Relaxed surfaces of RuIr3Te8 (P-3m1)

Miller indices refer to the conventional cell with roughly a = 7.9 Å, c = 5.4 Å. A slab's termination, or an adsorbate's site, needn't be the most stable one. Unless it was free, the lattice is the bulk crystal's, which may come from another functional.

A (0001) slab (6 Ir, 2 Ru and 16 Te atoms), relaxed in r2SCAN with the first 8 atoms held:
24
Lattice="7.8507 0 0 -3.9254 6.7989 0 0 0 22.8334" pbc="T T F"
Te 1.955 1.129 9.999
Te 5.896 1.129 9.999
Te 0 4.533 9.988
Te 3.925 4.542 9.999
Te 0 2.257 12.835
Te 3.925 2.266 12.845
Te -1.971 5.67 12.835
Te 1.971 5.67 12.835
Te 0 2.277 7.194
Te 3.925 2.266 7.188
Te -1.954 5.661 7.194
Te 1.954 5.661 7.194
Ru 0 0 8.562
Ir 3.925 0.01 8.614
Ir 1.971 3.395 8.614
Ir 5.88 3.395 8.614
Ir -1.954 3.404 14.219
Ir 1.954 3.404 14.219
Ir 0 6.789 14.219
Ru 0 0 14.272
Te 1.972 1.138 15.639
Te 5.879 1.138 15.639
Te 0 4.533 15.645
Te 3.925 4.522 15.639
